Relaxed surfaces of BRhO3 (R-3c)

Miller indices refer to the conventional cell with roughly a = 4.6 Å, c = 14.4 Å. A slab's termination, or an adsorbate's site, needn't be the most stable one. Unless it was free, the lattice is the bulk crystal's, which may come from another functional.

A (10-14) slab (8 B, 24 O and 8 Rh atoms), relaxed in r2SCAN:
40
Lattice="4.6507 0 0 0 7.21 0 0 0 23.9883" pbc="T T F"
O 0.704 2.703 7.2
O 3.946 6.308 7.2
O 1.366 0.044 7.879
B 0.029 3.599 7.936
O 3.285 3.649 7.879
B 4.622 7.204 7.936
Rh 2.292 1.846 8.024
Rh 2.359 5.451 8.024
O 3.961 0.885 8.781
O 0.69 4.49 8.781
O 1.638 2.122 9.864
O 3.012 5.727 9.864
Rh 4.65 1.204 10.635
B 2.333 3.026 10.645
O 3.699 3.012 10.634
Rh 0.001 4.809 10.635
O 0.952 6.617 10.634
B 2.318 6.631 10.645
O 3.011 0.293 11.434
O 1.64 3.898 11.434
O 0.686 1.522 12.554
O 3.965 5.127 12.554
B 4.643 2.395 13.343
B 0.008 6 13.343
Rh 2.325 0.612 13.353
O 3.277 2.408 13.354
Rh 2.326 4.217 13.353
O 1.374 6.014 13.354
O 0.687 3.299 14.124
O 3.964 6.904 14.124
O 1.635 0.93 15.208
O 3.015 4.535 15.208
Rh 0.033 3.574 15.964
Rh 4.617 7.179 15.964
B 2.296 1.821 16.052
O 3.692 1.772 16.109
O 0.959 5.377 16.109
B 2.354 5.426 16.052
O 1.621 2.718 16.788
O 3.03 6.323 16.788

A (10-14) slab with NH3 added as an adsorbate (16 B, 3 H, 1 N, 48 O and 16 Rh atoms), relaxed in r2SCAN with the first 40 atoms held:
84
Lattice="4.6507 7.21 0 -4.6507 7.21 0 0 0 23.9883" pbc="T T F"
O 0.704 2.703 5.95
O -0.704 6.308 5.95
O 3.946 6.308 5.95
O 0.704 9.913 5.95
O -1.366 3.649 6.629
O -3.285 7.254 6.629
O 1.366 7.254 6.629
O -1.366 10.859 6.629
B 0.029 3.599 6.686
B -0.029 7.204 6.686
B 4.622 7.204 6.686
B 0.029 10.809 6.686
Rh -2.292 5.451 6.774
Rh 2.359 5.451 6.774
Rh -2.359 9.056 6.774
Rh 2.292 9.056 6.774
O 0.69 4.49 7.531
O -0.69 8.095 7.531
O 3.961 8.095 7.531
O 0.69 11.7 7.531
O -1.638 5.727 8.614
O 3.012 5.727 8.614
O -3.012 9.332 8.614
O 1.638 9.332 8.614
Rh -0.001 1.204 9.385
O -0.952 3.012 9.384
Rh 0.001 4.809 9.385
O -3.699 6.617 9.384
B -2.333 6.631 9.395
O 0.952 6.617 9.384
B 2.318 6.631 9.395
Rh -0.001 8.414 9.385
B -2.318 10.236 9.395
O -0.952 10.222 9.384
B 2.333 10.236 9.395
Rh 0.001 12.019 9.385
O 1.64 3.898 10.184
O -1.64 7.503 10.184
O 3.011 7.503 10.184
O 1.64 11.108 10.184
O 0.682 1.512 11.298
O -0.694 5.132 11.3
O 0.683 8.734 11.303
O -0.682 12.341 11.301
O -1.369 2.409 12.097
B 0.008 2.413 12.084
Rh -2.324 4.214 12.107
Rh 2.32 4.214 12.092
O -3.277 6.015 12.114
B 0.004 5.997 12.094
O 1.368 6.014 12.102
Rh -2.331 7.826 12.099
Rh 2.323 7.825 12.096
O -1.377 9.62 12.099
B -0.012 9.607 12.091
B 0.007 13.212 12.089
O 0.68 3.316 12.854
O -0.698 6.897 12.876
O 3.954 6.899 12.872
O 0.685 10.506 12.878
O 1.619 8.141 13.949
O -1.653 4.54 13.983
O -3.03 8.155 13.954
O -1.654 11.739 13.965
Rh -0.044 7.198 14.711
Rh 4.606 7.19 14.708
Rh 0.01 10.791 14.713
Rh 0.007 3.587 14.78
B 2.344 5.431 14.803
B -2.318 5.45 14.793
B -2.376 9.038 14.809
B 2.274 9.02 14.804
O -0.987 1.773 14.85
O 0.952 5.395 14.87
O -0.977 8.996 14.855
O 0.942 12.599 14.867
O -1.646 6.345 15.548
O 3.027 6.325 15.544
O 1.608 2.69 15.594
O 1.584 9.887 15.575
N -0.638 3.84 16.685
H -1.557 3.394 16.75
H -0.73 4.833 16.887
H 0.035 3.397 17.303

A (10-14) slab (16 B, 48 O and 16 Rh atoms), relaxed in HSE06+D4 with the first 40 atoms held:
80
Lattice="4.6507 7.21 0 -4.6507 7.21 0 0 0 23.9883" pbc="T T F"
O 0.704 2.703 5.95
O -0.704 6.308 5.95
O 3.946 6.308 5.95
O 0.704 9.913 5.95
O -1.366 3.649 6.629
O -3.285 7.254 6.629
O 1.366 7.254 6.629
O -1.366 10.859 6.629
B 0.029 3.599 6.686
B -0.029 7.204 6.686
B 4.622 7.204 6.686
B 0.029 10.809 6.686
Rh -2.292 5.451 6.774
Rh 2.359 5.451 6.774
Rh -2.359 9.056 6.774
Rh 2.292 9.056 6.774
O 0.69 4.49 7.531
O -0.69 8.095 7.531
O 3.961 8.095 7.531
O 0.69 11.7 7.531
O -1.638 5.727 8.614
O 3.012 5.727 8.614
O -3.012 9.332 8.614
O 1.638 9.332 8.614
Rh -0.001 1.204 9.385
O -0.952 3.012 9.384
Rh 0.001 4.809 9.385
O -3.699 6.617 9.384
B -2.333 6.631 9.395
O 0.952 6.617 9.384
B 2.318 6.631 9.395
Rh -0.001 8.414 9.385
B -2.318 10.236 9.395
O -0.952 10.222 9.384
B 2.333 10.236 9.395
Rh 0.001 12.019 9.385
O 1.64 3.898 10.184
O -1.64 7.503 10.184
O 3.011 7.503 10.184
O 1.64 11.108 10.184
O 0.686 1.526 11.281
O -0.686 5.131 11.281
O 0.686 8.736 11.281
O -0.686 12.341 11.281
O -1.378 2.42 12.061
B -0.013 2.406 12.055
Rh -2.322 4.228 12.064
Rh 2.329 4.228 12.064
O -3.272 6.025 12.061
B 0.013 6.011 12.055
O 1.378 6.025 12.061
Rh -2.329 7.833 12.064
Rh 2.322 7.833 12.064
O -1.378 9.63 12.061
B -0.013 9.616 12.055
B 0.013 13.221 12.055
O 0.684 3.315 12.825
O -0.684 6.92 12.825
O 3.967 6.92 12.825
O 0.684 10.525 12.825
O -1.63 4.552 13.898
O -3.02 8.157 13.898
O 1.63 8.157 13.898
O -1.63 11.762 13.898
Rh 0.036 3.602 14.639
Rh -0.036 7.207 14.639
Rh 4.614 7.207 14.639
Rh 0.036 10.812 14.639
B -2.297 5.455 14.721
B 2.354 5.455 14.721
B -2.354 9.06 14.721
B 2.297 9.06 14.721
O -0.958 1.801 14.76
O 0.958 5.406 14.76
O -0.958 9.011 14.76
O 0.958 12.616 14.76
O 1.622 2.752 15.443
O -1.622 6.357 15.443
O 3.029 6.357 15.443
O 1.622 9.962 15.443

A (10-14) slab with NH3 added as an adsorbate (16 B, 3 H, 1 N, 48 O and 16 Rh atoms), relaxed in HSE06+D4 with the first 40 atoms held:
84
Lattice="4.6507 7.21 0 -4.6507 7.21 0 0 0 23.9883" pbc="T T F"
O 0.704 2.703 5.95
O -0.704 6.308 5.95
O 3.946 6.308 5.95
O 0.704 9.913 5.95
O -1.366 3.649 6.629
O -3.285 7.254 6.629
O 1.366 7.254 6.629
O -1.366 10.859 6.629
B 0.029 3.599 6.686
B -0.029 7.204 6.686
B 4.622 7.204 6.686
B 0.029 10.809 6.686
Rh -2.292 5.451 6.774
Rh 2.359 5.451 6.774
Rh -2.359 9.056 6.774
Rh 2.292 9.056 6.774
O 0.69 4.49 7.531
O -0.69 8.095 7.531
O 3.961 8.095 7.531
O 0.69 11.7 7.531
O -1.638 5.727 8.614
O 3.012 5.727 8.614
O -3.012 9.332 8.614
O 1.638 9.332 8.614
Rh -0.001 1.204 9.385
O -0.952 3.012 9.384
Rh 0.001 4.809 9.385
O -3.699 6.617 9.384
B -2.333 6.631 9.395
O 0.952 6.617 9.384
B 2.318 6.631 9.395
Rh -0.001 8.414 9.385
B -2.318 10.236 9.395
O -0.952 10.222 9.384
B 2.333 10.236 9.395
Rh 0.001 12.019 9.385
O 1.64 3.898 10.184
O -1.64 7.503 10.184
O 3.011 7.503 10.184
O 1.64 11.108 10.184
O 0.681 1.513 11.276
O -0.696 5.137 11.278
O 0.683 8.738 11.281
O -0.682 12.345 11.278
B 0.003 2.425 12.044
O -1.374 2.42 12.057
Rh -2.323 4.225 12.069
Rh 2.321 4.224 12.056
O -3.273 6.026 12.07
B 0.008 6.006 12.057
O 1.372 6.025 12.06
Rh -2.336 7.836 12.061
Rh 2.32 7.836 12.058
O -1.383 9.63 12.057
B -0.019 9.616 12.054
B 0.012 13.223 12.051
O 0.681 3.334 12.795
O -0.695 6.913 12.829
O 3.956 6.914 12.825
O 0.68 10.52 12.833
O -1.651 4.555 13.92
O -3.037 8.168 13.896
O 1.614 8.155 13.892
O -1.652 11.754 13.909
Rh -0.047 7.222 14.635
Rh 4.601 7.217 14.635
Rh 0.011 10.816 14.639
Rh 0.005 3.61 14.706
B -2.319 5.473 14.712
B 2.34 5.457 14.727
B 2.275 9.044 14.725
B -2.377 9.063 14.732
O -0.987 1.795 14.767
O 0.947 5.423 14.779
O -0.976 9.022 14.756
O 0.939 12.625 14.769
O 1.607 2.72 15.502
O -1.644 6.372 15.455
O 3.027 6.354 15.454
O 1.582 9.922 15.478
N -0.644 3.869 16.591
H -1.556 3.411 16.658
H -0.759 4.861 16.781
H 0.028 3.449 17.223
